Relaxed structures from a DFT study of Al substituting for Ir at the coincidence interface of IrAl(110) with Ta-terminated WC-type TaN(0001)

They can include metastable forms and reference structures, such as a clean host or a free molecule. Learned potentials proposed many of the starting structures, and made any amorphous part.

A periodic cell (Al54Ir54N48Ta64), relaxed in r2SCAN with the first 50 atoms held:
220
Lattice="8.9807 4.2335 0 -8.9807 8.4671 0 -0.5475 1.3397 24.128" pbc="T T T"
Ir -3.8 4.729 0.184
Ir -0.781 4.679 0.174
Ir 2.305 4.663 0.249
Al 0.721 6.828 0.224
Al 3.76 6.801 0.234
Al -5.242 6.853 0.241
Al -2.272 6.851 0.223
Ir -0.743 9.007 0.238
Ir 2.211 8.989 0.209
Al -2.178 2.548 0.258
Al 0.869 2.566 0.292
Al 3.873 2.607 0.28
Ir 5.349 4.683 0.311
Ir 8.356 4.711 0.299
Ir -6.637 8.971 0.268
Ir -3.69 8.994 0.253
Al -2.155 11.092 0.263
Al 0.787 11.089 0.253
N 6.431 4.882 20.532
N 3.621 5.139 20.525
N 0.834 5.423 20.512
N -1.95 5.707 20.502
N -4.744 5.977 20.511
N 5.324 7.54 20.527
N 2.542 7.819 20.501
N -0.244 8.087 20.492
N -3.048 8.346 20.498
N -5.87 8.606 20.514
N 1.433 10.465 20.53
N -1.383 10.711 20.544
N 0.279 13.097 20.529
N 1.943 2.751 20.558
N -0.867 3.027 20.556
N -4.211 10.957 20.553
Ta -1.684 7.385 21.946
Ta 0.398 1.987 22.042
Ta 4.907 4.146 22.007
Ta 2.093 4.402 21.99
Ta -0.686 4.708 21.983
Ta -3.432 4.993 21.979
Ta 6.559 6.486 22.028
Ta 3.816 6.78 21.996
Ta 1.089 7.094 21.966
Ta -4.498 7.653 21.966
Ta -7.346 7.911 21.991
Ta 2.78 9.493 21.986
Ta -0.026 9.739 22.005
Ta -2.857 9.975 22.02
Ta -5.717 10.211 22.03
Ta -1.227 12.38 22.002
Al -2.228 4.694 2.301
Al 0.777 4.698 2.306
Al 0.777 8.94 2.349
Al 3.761 8.932 2.322
Ir -0.696 2.58 2.405
Ir 2.31 2.575 2.434
Al 3.791 4.702 2.355
Al 6.799 4.705 2.395
Ir -6.694 6.836 2.423
Ir -3.712 6.83 2.391
Ir -0.727 6.818 2.367
Ir 2.268 6.818 2.368
Ir 5.274 6.819 2.385
Al -8.167 8.941 2.409
Al -5.178 8.945 2.399
Al -2.199 8.945 2.376
Ir -3.677 11.05 2.456
Ir -0.694 11.064 2.451
Al -2.202 2.588 4.487
Al 0.796 2.588 4.507
Al 3.793 2.587 4.529
Ir -3.702 4.704 4.475
Ir -0.708 4.702 4.472
Ir 2.286 4.702 4.489
Ir 5.283 4.705 4.516
Ir 8.279 4.706 4.537
Al -5.199 6.82 4.508
Al -2.207 6.817 4.483
Al 0.786 6.817 4.469
Al 3.781 6.819 4.473
Ir -6.688 8.937 4.541
Ir -3.695 8.933 4.53
Ir -0.704 8.933 4.509
Ir 2.286 8.937 4.489
Al -2.196 11.053 4.537
Al 0.792 11.055 4.529
Ir -0.704 2.583 6.612
Ir 2.286 2.586 6.633
Al -2.195 4.703 6.584
Al 0.792 4.704 6.593
Al 3.782 4.704 6.614
Al 6.773 4.701 6.638
Ir -6.695 6.819 6.634
Ir -3.698 6.821 6.606
Ir -0.702 6.823 6.585
Ir 2.293 6.821 6.581
Ir 5.286 6.817 6.591
Al -5.2 8.935 6.649
Al -2.203 8.938 6.634
Al 0.796 8.939 6.614
Al 3.794 8.938 6.593
Ir -3.703 11.054 6.646
Ir -0.709 11.053 6.65
Al -8.195 8.933 6.652
Al -2.198 2.595 8.745
Ir -3.676 4.699 8.666
Ir -0.692 4.714 8.671
Ir 2.288 4.72 8.698
Ir 5.269 4.714 8.73
Al -2.181 6.822 8.727
Al 0.815 6.824 8.712
Al 3.804 6.828 8.722
Ir -3.708 8.936 8.736
Ir -0.697 8.931 8.717
Ir 2.311 8.926 8.688
Al 0.778 2.591 8.772
Al 3.76 2.583 8.798
Ir 8.254 4.702 8.754
Al -5.19 6.819 8.77
Ir -6.713 8.935 8.755
Al -2.228 11.045 8.819
Al 0.776 11.048 8.817
Ir -3.632 6.8 10.813
Ir -0.623 6.828 10.821
Al 0.869 8.914 10.826
Al 3.877 8.956 10.837
Ir 2.213 2.64 10.913
Ir -0.741 2.657 10.885
Al -2.15 4.742 10.859
Al 0.791 4.739 10.871
Al 3.741 4.735 10.881
Al 6.709 4.734 10.898
Ir -6.682 6.779 10.88
Ir 2.348 6.854 10.853
Ir 5.294 6.876 10.871
Al -8.262 8.948 10.897
Al -5.226 8.92 10.886
Al -2.18 8.9 10.861
Ir -0.787 11.032 10.948
Ir -3.799 11.08 10.937
Ta 0.534 2.066 13.247
Ta -3.513 4.936 13.244
Ta 6.681 6.533 13.233
Ta 3.821 6.769 13.221
Ta 0.957 7.012 13.206
Ta -1.858 7.279 13.219
Ta 5.042 4.215 13.285
Ta 2.192 4.469 13.262
Ta -0.669 4.703 13.25
Ta -4.598 7.578 13.251
Ta -7.325 7.893 13.283
Ta 2.656 9.429 13.257
Ta -0.121 9.738 13.26
Ta -2.868 10.023 13.267
Ta -5.639 10.288 13.262
Ta -1.122 12.416 13.304
N 1.993 2.791 14.722
N -0.825 3.036 14.71
N 3.668 5.164 14.739
N 0.836 5.421 14.724
N -1.99 5.673 14.718
N -4.797 5.933 14.721
N 5.328 7.515 14.7
N 2.504 7.777 14.691
N -0.304 8.055 14.69
N -3.093 8.337 14.719
N -5.874 8.616 14.747
N 1.399 10.453 14.732
N -1.386 10.737 14.742
N -4.182 11.006 14.737
N 6.492 4.907 14.754
N -8.663 8.883 14.758
Ta 1.026 7.088 16.149
Ta 0.482 2.073 16.177
Ta 4.973 4.188 16.183
Ta 2.159 4.449 16.168
Ta -0.655 4.708 16.157
Ta -3.465 4.968 16.154
Ta 6.652 6.565 16.17
Ta 3.838 6.824 16.159
Ta -1.779 7.354 16.152
Ta -4.579 7.622 16.166
Ta -7.378 7.892 16.183
Ta 2.711 9.468 16.161
Ta -0.089 9.737 16.167
Ta -2.89 10.008 16.175
Ta -5.692 10.276 16.179
Ta -1.199 12.392 16.192
N 1.968 2.777 17.636
N -0.841 3.039 17.631
N 6.46 4.894 17.642
N 3.649 5.154 17.631
N 0.841 5.418 17.617
N -1.964 5.683 17.61
N -4.767 5.95 17.613
N 5.332 7.535 17.621
N 2.528 7.801 17.611
N -0.275 8.069 17.607
N -3.079 8.335 17.614
N -5.884 8.601 17.629
N -8.691 8.866 17.641
N 1.41 10.452 17.623
N -1.395 10.717 17.632
N -4.202 10.981 17.637
Ta 0.466 2.064 19.097
Ta 4.956 4.177 19.096
Ta 2.148 4.44 19.085
Ta -0.654 4.707 19.075
Ta -3.454 4.977 19.07
Ta 6.639 6.561 19.09
Ta 3.837 6.826 19.075
Ta 1.039 7.095 19.061
Ta -1.761 7.363 19.057
Ta -4.567 7.628 19.071
Ta -7.378 7.891 19.089
Ta 2.726 9.48 19.072
Ta -0.077 9.745 19.079
Ta -2.887 10.006 19.087
Ta -5.701 10.267 19.094
Ta -1.212 12.384 19.098

A slab (Al55Ir53N48Ta64), relaxed in r2SCAN with the first 50 atoms held:
220
Lattice="8.9807 4.2335 0 -8.9807 8.4671 0 0 0 34.85" pbc="T T F"
N -1.95 5.707 13.745
N 2.542 7.819 13.743
N -0.244 8.087 13.735
N -3.048 8.346 13.741
N 0.279 0.396 13.771
N 4.77 2.49 13.796
N 1.943 2.751 13.801
N -0.867 3.027 13.798
N 6.431 4.882 13.774
N 3.621 5.139 13.768
N 0.834 5.423 13.755
N -4.744 5.977 13.754
N 5.324 7.54 13.77
N -5.87 8.606 13.757
N 1.433 10.465 13.773
N -1.383 10.711 13.787
Ta 7.754 3.913 15.245
Ta 4.907 4.146 15.25
Ta 2.093 4.402 15.232
Ta -0.686 4.708 15.226
Ta -3.432 4.993 15.222
Ta 3.816 6.78 15.239
Ta 1.089 7.094 15.209
Ta -1.684 7.385 15.189
Ta -4.498 7.653 15.209
Ta -7.346 7.911 15.234
Ta 2.78 9.493 15.228
Ta -0.026 9.739 15.248
Ta 3.264 1.744 15.273
Ta 0.398 1.987 15.285
Ta 6.559 6.486 15.271
Ta -2.857 9.975 15.262
Ir -1.328 6.019 17.545
Ir 1.797 1.844 17.639
Al -2.725 3.888 17.629
Al 6.279 3.965 17.634
Ir 1.757 6.003 17.62
Ir -4.348 6.069 17.555
Al 3.213 8.14 17.605
Al -5.789 8.193 17.612
Al -2.82 8.19 17.594
Al 0.174 8.168 17.595
Ir -4.238 10.334 17.624
Ir -1.291 10.347 17.609
Ir 1.663 10.329 17.58
Al 0.239 12.428 17.623
Ir -1.173 1.817 17.67
Al 0.322 3.906 17.663
Al 3.326 3.947 17.651
Ir 4.801 6.023 17.682
Al -3.253 6.602 4.396
Ta 3.271 1.809 6.512
Ta 0.476 2.076 6.511
Ta -2.331 2.327 6.508
Ta 7.769 3.924 6.503
Ta 4.967 4.186 6.512
Ta 2.158 4.445 6.502
Ta -0.647 4.715 6.495
Ta -3.458 4.942 6.504
Ta 3.844 6.821 6.499
Ta 1.042 7.102 6.5
Ta -1.742 7.375 6.499
Ta -4.608 7.646 6.499
Ta -7.394 7.9 6.504
Ta 2.714 9.479 6.493
Ta -0.085 9.742 6.503
Ta -2.898 10.015 6.499
N 0.282 0.397 7.982
N 4.775 2.518 7.981
N 1.968 2.778 7.987
N -0.835 3.04 7.981
N 6.459 4.896 7.986
N 3.652 5.159 7.981
N 0.848 5.42 7.973
N -1.954 5.686 7.971
N -4.773 5.952 7.97
N 5.335 7.527 7.982
N 2.529 7.804 7.971
N -0.265 8.079 7.977
N -3.083 8.345 7.971
N -5.9 8.61 7.983
N 1.405 10.452 7.972
N -1.401 10.722 7.976
Ta 3.28 1.802 9.419
Ta 0.473 2.064 9.42
Ta -2.333 2.327 9.418
Ta 7.77 3.918 9.416
Ta 4.963 4.181 9.418
Ta 2.157 4.444 9.413
Ta -0.648 4.709 9.408
Ta -3.453 4.976 9.406
Ta 3.842 6.825 9.41
Ta 1.038 7.092 9.405
Ta -1.769 7.359 9.402
Ta -4.575 7.623 9.405
Ta -7.384 7.888 9.413
Ta 2.722 9.476 9.405
Ta -0.084 9.742 9.41
Ta -2.892 10.006 9.411
N 0.283 0.394 10.876
N 4.775 2.51 10.876
N 1.964 2.772 10.878
N -0.843 3.037 10.876
N 6.455 4.889 10.878
N 3.648 5.153 10.874
N 0.844 5.418 10.865
N -1.959 5.687 10.86
N -4.762 5.955 10.86
N 5.335 7.536 10.869
N 2.534 7.805 10.861
N -0.27 8.073 10.857
N -3.078 8.337 10.858
N -5.888 8.599 10.867
N 1.413 10.454 10.864
N -1.397 10.717 10.87
Ta 3.279 1.799 12.336
Ta 0.464 2.061 12.34
Ta -2.342 2.326 12.335
Ta 7.767 3.916 12.337
Ta 4.955 4.175 12.337
Ta 2.148 4.439 12.329
Ta -0.653 4.707 12.321
Ta -3.453 4.978 12.316
Ta 3.838 6.826 12.322
Ta 1.041 7.096 12.309
Ta -1.759 7.364 12.303
Ta -4.567 7.629 12.313
Ta -7.38 7.891 12.329
Ta 2.727 9.482 12.316
Ta -0.077 9.747 12.322
Ta -2.888 10.007 12.329
Al -5.768 6.04 19.701
Al -2.775 6.038 19.682
Al 0.228 6.042 19.685
Al 3.241 6.047 19.728
Ir -1.276 8.159 19.738
Ir 1.719 8.16 19.737
Ir 4.726 8.166 19.75
Al 0.231 10.278 19.726
Al 0.268 1.814 19.78
Al 3.255 1.814 19.771
Ir -1.244 3.924 19.77
Ir 1.762 3.918 19.796
Ir 4.756 3.919 19.814
Ir 7.741 3.935 19.812
Al 6.252 6.047 19.765
Ir -7.239 8.174 19.788
Ir -4.259 8.168 19.76
Al -2.746 10.28 19.75
Ir -4.252 6.046 21.847
Ir -1.26 6.045 21.839
Ir 1.737 6.049 21.848
Ir -1.249 1.815 21.886
Ir 1.75 1.81 21.891
Al -2.752 3.932 21.865
Al 0.247 3.933 21.88
Al 3.245 3.93 21.892
Al 6.238 3.927 21.896
Ir 4.735 6.051 21.857
Al -5.739 8.156 21.895
Al -2.758 8.154 21.881
Al 0.23 8.156 21.865
Al 3.231 8.161 21.855
Ir -4.241 10.268 21.888
Ir -1.254 10.269 21.869
Ir 1.739 10.272 21.853
Al 0.255 12.391 21.902
Al 0.243 1.808 24.004
Al 3.246 1.802 24.015
Ir -1.254 3.934 23.964
Ir 1.743 3.928 23.97
Ir 4.735 3.935 23.973
Ir 7.723 3.92 23.977
Al -5.737 6.046 23.993
Al -2.755 6.048 23.987
Al 0.245 6.048 23.979
Al 3.238 6.046 23.989
Al 6.227 6.047 24
Ir -7.234 8.155 23.988
Ir -4.246 8.155 23.99
Ir -1.257 8.156 23.973
Ir 1.745 8.163 23.955
Ir 4.734 8.154 23.953
Al -2.753 10.265 24.01
Al 0.245 10.272 23.986
Ir -1.259 1.811 26.043
Ir 1.738 1.8 26.043
Ir 1.745 6.045 26.034
Ir -1.249 6.053 26.029
Ir -1.249 10.263 26.041
Ir 1.739 10.284 26.036
Al -2.755 3.933 26.129
Al 0.243 3.929 26.131
Al 3.24 3.923 26.139
Al 6.217 3.921 26.141
Ir 4.733 6.045 26.06
Ir -4.245 6.083 26.056
Al 0.262 8.16 26.117
Al 3.252 8.165 26.127
Ir -4.246 10.231 26.071
Al 0.227 12.389 26.13
Al -5.677 8.156 26.304
Al -2.813 8.156 26.298
Ir -1.25 3.916 28.112
Ir 1.734 3.938 28.115
Ir 4.72 3.858 28.129
Ir 7.699 3.943 28.121
Ir -4.233 3.993 28.122
Ir 1.772 8.141 28.112
Ir -7.317 8.161 28.128
Ir -1.173 8.153 28.122
Al 3.163 1.795 28.271
Al 0.27 6.026 28.345
Al 3.267 6.041 28.341
Al 6.198 6.045 28.344
Al -5.809 6.057 28.264
Al -2.677 6.058 28.259
Al -2.68 10.259 28.27
Al 0.217 1.827 28.354
Al 0.246 10.274 28.366

A slab (Al55Ir53N48Ta64), relaxed in r2SCAN with the first 50 atoms held:
220
Lattice="8.9807 4.2335 0 -8.9807 8.4671 0 0 0 34.85" pbc="T T F"
N -1.95 5.707 13.745
N 2.542 7.819 13.743
N -0.244 8.087 13.735
N -3.048 8.346 13.741
N 0.279 0.396 13.771
N 4.77 2.49 13.796
N 1.943 2.751 13.801
N -0.867 3.027 13.798
N 6.431 4.882 13.774
N 3.621 5.139 13.768
N 0.834 5.423 13.755
N -4.744 5.977 13.754
N 5.324 7.54 13.77
N -5.87 8.606 13.757
N 1.433 10.465 13.773
N -1.383 10.711 13.787
Ta 7.754 3.913 15.245
Ta 4.907 4.146 15.25
Ta 2.093 4.402 15.232
Ta -0.686 4.708 15.226
Ta -3.432 4.993 15.222
Ta 3.816 6.78 15.239
Ta 1.089 7.094 15.209
Ta -1.684 7.385 15.189
Ta -4.498 7.653 15.209
Ta -7.346 7.911 15.234
Ta 2.78 9.493 15.228
Ta -0.026 9.739 15.248
Ta 3.264 1.744 15.273
Ta 0.398 1.987 15.285
Ta 6.559 6.486 15.271
Ta -2.857 9.975 15.262
Ir -1.328 6.019 17.545
Ir 1.797 1.844 17.639
Al -2.725 3.888 17.629
Al 6.279 3.965 17.634
Ir 1.757 6.003 17.62
Ir -4.348 6.069 17.555
Al 3.213 8.14 17.605
Al -5.789 8.193 17.612
Al -2.82 8.19 17.594
Al 0.174 8.168 17.595
Ir -4.238 10.334 17.624
Ir -1.291 10.347 17.609
Ir 1.663 10.329 17.58
Al 0.239 12.428 17.623
Ir -1.173 1.817 17.67
Al 0.322 3.906 17.663
Al 3.326 3.947 17.651
Ir 4.801 6.023 17.682
Ta 3.279 1.807 6.509
Ta 0.472 2.071 6.51
Ta -2.334 2.334 6.508
Ta 7.769 3.925 6.509
Ta 4.963 4.188 6.509
Ta 2.157 4.451 6.507
Ta -0.649 4.715 6.504
Ta -3.456 4.981 6.502
Ta 3.841 6.833 6.504
Ta 1.035 7.098 6.501
Ta -1.772 7.364 6.5
Ta -4.579 7.629 6.502
Ta -7.386 7.894 6.506
Ta 2.719 9.481 6.501
Ta -0.088 9.746 6.503
Ta -2.895 10.011 6.506
N 0.283 0.398 7.984
N 4.774 2.515 7.983
N 1.967 2.777 7.984
N -0.839 3.041 7.983
N 6.457 4.895 7.985
N 3.651 5.158 7.983
N 0.846 5.423 7.979
N -1.96 5.689 7.976
N -4.766 5.955 7.975
N 5.336 7.54 7.98
N 2.531 7.806 7.976
N -0.275 8.072 7.974
N -3.082 8.338 7.976
N -5.89 8.602 7.98
N 1.408 10.454 7.977
N -1.399 10.719 7.98
Ta 3.28 1.801 9.415
Ta 0.473 2.064 9.417
Ta -2.334 2.328 9.415
Ta 7.771 3.917 9.416
Ta 4.963 4.18 9.416
Ta 2.157 4.444 9.412
Ta -0.648 4.709 9.408
Ta -3.453 4.975 9.405
Ta 3.842 6.826 9.409
Ta 1.038 7.092 9.403
Ta -1.768 7.358 9.401
Ta -4.575 7.623 9.405
Ta -7.383 7.888 9.411
Ta 2.722 9.475 9.405
Ta -0.084 9.741 9.407
Ta -2.892 10.005 9.411
N 0.283 0.394 10.876
N 4.774 2.51 10.875
N 1.964 2.772 10.877
N -0.843 3.036 10.876
N 6.455 4.889 10.878
N 3.649 5.152 10.873
N 0.844 5.419 10.866
N -1.959 5.687 10.86
N -4.762 5.955 10.86
N 5.335 7.536 10.869
N 2.534 7.805 10.861
N -0.269 8.073 10.857
N -3.077 8.337 10.859
N -5.887 8.599 10.867
N 1.413 10.454 10.865
N -1.396 10.717 10.87
Ta 3.279 1.799 12.335
Ta 0.464 2.061 12.339
Ta -2.342 2.325 12.334
Ta 7.767 3.916 12.336
Ta 4.955 4.175 12.336
Ta 2.148 4.439 12.328
Ta -0.653 4.707 12.321
Ta -3.453 4.978 12.316
Ta 3.838 6.826 12.321
Ta 1.041 7.096 12.308
Ta -1.759 7.364 12.303
Ta -4.566 7.629 12.313
Ta -7.38 7.891 12.328
Ta 2.728 9.482 12.316
Ta -0.077 9.747 12.321
Ta -2.888 10.007 12.328
Al -5.768 6.038 19.7
Al -2.775 6.035 19.681
Al 0.23 6.04 19.686
Al 3.243 6.045 19.731
Ir -1.274 8.157 19.733
Ir 1.722 8.159 19.737
Al -2.745 10.282 19.749
Al 0.231 10.278 19.724
Al 0.267 1.816 19.781
Al 3.255 1.817 19.771
Ir -1.245 3.924 19.772
Ir 1.763 3.918 19.799
Ir 4.757 3.921 19.82
Ir 7.738 3.936 19.812
Al 6.25 6.048 19.768
Ir -7.241 8.175 19.783
Ir -4.259 8.168 19.755
Ir 4.725 8.164 19.755
Ir -4.253 6.045 21.849
Ir -1.258 6.045 21.841
Al 0.243 8.155 21.849
Ir -1.251 1.817 21.892
Ir 1.749 1.809 21.893
Al -2.755 3.933 21.87
Al 0.248 3.933 21.882
Al 3.25 3.929 21.897
Al 6.241 3.926 21.905
Ir 1.74 6.046 21.854
Ir 4.735 6.05 21.875
Al -5.744 8.157 21.871
Al -2.752 8.153 21.857
Al 3.229 8.161 21.864
Ir -4.239 10.268 21.89
Ir -1.252 10.266 21.87
Ir 1.738 10.275 21.855
Al 0.242 12.392 21.886
Al 0.246 1.812 24.011
Al 3.255 1.814 24.021
Ir -1.257 3.935 23.968
Ir 1.747 3.926 23.975
Ir 4.74 3.924 23.995
Ir 7.736 3.918 23.986
Al -5.738 6.033 24
Al -2.763 6.035 23.993
Al 0.243 6.043 23.985
Al 3.233 6.048 24.002
Al 6.233 6.045 24.013
Ir -7.242 8.155 23.965
Ir -4.246 8.154 23.962
Ir -1.249 8.155 23.95
Ir 1.733 8.165 23.964
Ir 4.73 8.165 23.975
Al -2.752 10.28 24.018
Al 0.245 10.272 23.997
Ir -1.266 6.041 26.048
Ir 1.729 6.051 26.042
Ir -1.242 1.804 26.051
Ir 1.756 1.811 26.063
Al -2.759 3.919 26.145
Al 0.244 3.928 26.114
Ir 4.733 6.044 26.064
Ir -4.252 6.111 26.108
Al -5.774 8.154 26.068
Al -2.715 8.156 26.062
Al 3.227 8.154 26.14
Ir -4.238 10.2 26.125
Ir -1.248 10.278 26.067
Ir 1.739 10.27 26.062
Al 3.246 3.936 26.155
Al 6.243 3.932 26.156
Al 0.202 8.154 26.153
Al 0.289 12.396 26.165
Ir -1.212 3.881 28.117
Ir 4.755 3.922 28.137
Ir 1.697 3.976 28.12
Ir 7.812 3.969 28.135
Ir 1.661 8.119 28.125
Ir 4.713 8.164 28.129
Ir -7.034 8.165 28.162
Ir -1.455 8.154 28.156
Al -2.659 5.894 28.341
Al -4.243 8.162 28.263
Al 0.299 1.804 28.393
Al 3.144 1.963 28.356
Al -5.859 5.902 28.353
Al 3.232 6.039 28.352
Al 0.187 6.053 28.383
Al 6.234 6.05 28.355
Al 0.247 10.276 28.367
Al -2.627 10.42 28.363

A slab (Al55Ir53N48Ta64), relaxed in r2SCAN with the first 50 atoms held:
220
Lattice="8.9807 4.2335 0 -8.9807 8.4671 0 0 0 34.85" pbc="T T F"
N -1.95 5.707 13.745
N 2.542 7.819 13.743
N -0.244 8.087 13.735
N -3.048 8.346 13.741
N 0.279 0.396 13.771
N 4.77 2.49 13.796
N 1.943 2.751 13.801
N -0.867 3.027 13.798
N 6.431 4.882 13.774
N 3.621 5.139 13.768
N 0.834 5.423 13.755
N -4.744 5.977 13.754
N 5.324 7.54 13.77
N -5.87 8.606 13.757
N 1.433 10.465 13.773
N -1.383 10.711 13.787
Ta 7.754 3.913 15.245
Ta 4.907 4.146 15.25
Ta 2.093 4.402 15.232
Ta -0.686 4.708 15.226
Ta -3.432 4.993 15.222
Ta 3.816 6.78 15.239
Ta 1.089 7.094 15.209
Ta -1.684 7.385 15.189
Ta -4.498 7.653 15.209
Ta -7.346 7.911 15.234
Ta 2.78 9.493 15.228
Ta -0.026 9.739 15.248
Ta 3.264 1.744 15.273
Ta 0.398 1.987 15.285
Ta 6.559 6.486 15.271
Ta -2.857 9.975 15.262
Ir -1.328 6.019 17.545
Ir 1.797 1.844 17.639
Al -2.725 3.888 17.629
Al 6.279 3.965 17.634
Ir 1.757 6.003 17.62
Ir -4.348 6.069 17.555
Al 3.213 8.14 17.605
Al -5.789 8.193 17.612
Al -2.82 8.19 17.594
Al 0.174 8.168 17.595
Ir -4.238 10.334 17.624
Ir -1.291 10.347 17.609
Ir 1.663 10.329 17.58
Al 0.239 12.428 17.623
Ir -1.173 1.817 17.67
Al 0.322 3.906 17.663
Al 3.326 3.947 17.651
Ir 4.801 6.023 17.682
Ta 3.279 1.808 6.509
Ta 0.472 2.071 6.51
Ta -2.334 2.334 6.508
Ta 7.769 3.925 6.51
Ta 4.963 4.188 6.51
Ta 2.157 4.451 6.507
Ta -0.649 4.716 6.504
Ta -3.456 4.981 6.502
Ta 3.841 6.833 6.505
Ta 1.035 7.098 6.501
Ta -1.772 7.364 6.5
Ta -4.579 7.629 6.502
Ta -7.386 7.894 6.507
Ta 2.719 9.481 6.502
Ta -0.088 9.747 6.503
Ta -2.895 10.011 6.506
N 0.283 0.398 7.984
N 4.774 2.515 7.984
N 1.967 2.778 7.985
N -0.839 3.042 7.984
N 6.457 4.895 7.986
N 3.651 5.159 7.983
N 0.846 5.423 7.979
N -1.96 5.689 7.976
N -4.766 5.955 7.976
N 5.336 7.54 7.98
N 2.531 7.806 7.977
N -0.275 8.072 7.975
N -3.082 8.338 7.976
N -5.89 8.602 7.981
N 1.408 10.454 7.978
N -1.399 10.719 7.981
Ta 3.28 1.801 9.416
Ta 0.472 2.064 9.418
Ta -2.334 2.328 9.415
Ta 7.771 3.918 9.416
Ta 4.963 4.18 9.416
Ta 2.157 4.444 9.413
Ta -0.648 4.709 9.409
Ta -3.453 4.975 9.406
Ta 3.842 6.826 9.409
Ta 1.038 7.092 9.403
Ta -1.768 7.358 9.401
Ta -4.575 7.624 9.405
Ta -7.383 7.888 9.412
Ta 2.722 9.475 9.405
Ta -0.084 9.741 9.408
Ta -2.892 10.005 9.412
N 0.283 0.394 10.876
N 4.774 2.51 10.875
N 1.964 2.772 10.877
N -0.843 3.036 10.876
N 6.455 4.889 10.878
N 3.649 5.152 10.874
N 0.844 5.419 10.866
N -1.959 5.687 10.861
N -4.762 5.955 10.861
N 5.335 7.536 10.87
N 2.534 7.805 10.862
N -0.269 8.073 10.857
N -3.077 8.337 10.859
N -5.888 8.599 10.868
N 1.413 10.454 10.865
N -1.396 10.717 10.871
Ta 3.279 1.799 12.335
Ta 0.464 2.061 12.34
Ta -2.342 2.325 12.334
Ta 7.767 3.916 12.336
Ta 4.955 4.175 12.337
Ta 2.148 4.439 12.328
Ta -0.653 4.707 12.321
Ta -3.453 4.978 12.316
Ta 3.838 6.826 12.322
Ta 1.041 7.096 12.309
Ta -1.759 7.364 12.303
Ta -4.567 7.629 12.313
Ta -7.38 7.892 12.328
Ta 2.728 9.482 12.316
Ta -0.077 9.747 12.321
Ta -2.888 10.007 12.328
Al -5.767 6.038 19.698
Al -2.775 6.035 19.68
Al 0.231 6.039 19.687
Al 3.243 6.045 19.734
Ir -4.26 8.169 19.746
Ir -1.274 8.157 19.735
Ir 1.722 8.157 19.738
Al -2.746 10.282 19.747
Al 0.231 10.277 19.723
Al 0.264 1.816 19.782
Al 3.254 1.817 19.77
Ir -1.246 3.923 19.772
Ir 1.763 3.918 19.799
Ir 4.755 3.925 19.822
Ir 7.738 3.937 19.813
Al 6.25 6.048 19.772
Ir -7.242 8.175 19.785
Ir 4.726 8.159 19.758
Ir -1.256 6.042 21.842
Ir -4.252 6.052 21.837
Ir -1.252 1.817 21.896
Ir 1.746 1.812 21.894
Al -2.756 3.935 21.872
Al 0.247 3.932 21.88
Al 3.25 3.926 21.9
Al 6.233 3.924 21.903
Ir 1.741 6.045 21.858
Ir 4.735 6.049 21.889
Al -5.745 8.156 21.876
Al -2.751 8.152 21.861
Al 0.238 8.152 21.854
Al 3.236 8.163 21.86
Ir -4.24 10.261 21.881
Ir -1.252 10.269 21.867
Ir 1.737 10.271 21.852
Al 0.247 12.394 21.891
Al 0.237 1.81 24.022
Al 3.242 1.802 24.007
Ir -1.253 3.93 23.971
Ir 1.743 3.928 23.979
Ir 4.735 3.947 24.014
Ir 7.723 3.925 23.98
Al -5.744 6.044 23.98
Al -2.75 6.045 23.978
Al 0.251 6.042 23.996
Al 3.257 6.046 24.013
Al 6.208 6.048 24.026
Ir 4.734 8.145 23.988
Ir -7.245 8.156 23.974
Ir -4.246 8.153 23.971
Ir -1.246 8.152 23.959
Ir 1.746 8.156 23.957
Al -2.746 10.266 23.998
Al 0.245 10.271 23.986
Ir -4.252 6.035 26.044
Ir 1.796 6.04 26.042
Ir -1.247 6.052 26.043
Ir -1.239 10.257 26.045
Ir 1.731 10.283 26.04
Ir -1.308 1.81 26.051
Ir 1.736 1.793 26.058
Al 0.244 3.926 26.147
Al 3.195 3.867 26.137
Al 6.277 3.866 26.139
Al -2.711 3.979 26.124
Al 0.259 8.147 26.136
Al -5.742 8.154 26.144
Al -2.748 8.153 26.139
Al 3.196 8.21 26.121
Ir -4.238 10.275 26.057
Al 0.232 12.396 26.148
Al 4.732 6.036 26.412
Ir -1.255 3.922 28.132
Ir 1.74 3.923 28.137
Ir 7.723 3.924 28.141
Ir 4.732 4.057 28.095
Ir 4.736 8.018 28.083
Ir -7.254 8.155 28.125
Ir -4.244 8.152 28.121
Ir -1.235 8.151 28.119
Ir 1.751 8.152 28.13
Al 3.237 1.805 28.322
Al -5.749 6.037 28.31
Al -2.748 6.036 28.311
Al -2.738 10.268 28.319
Al 0.251 1.808 28.372
Al 0.237 6.036 28.362
Al 0.247 10.269 28.361
Al 3.093 6.037 28.623
Al 6.374 6.04 28.623
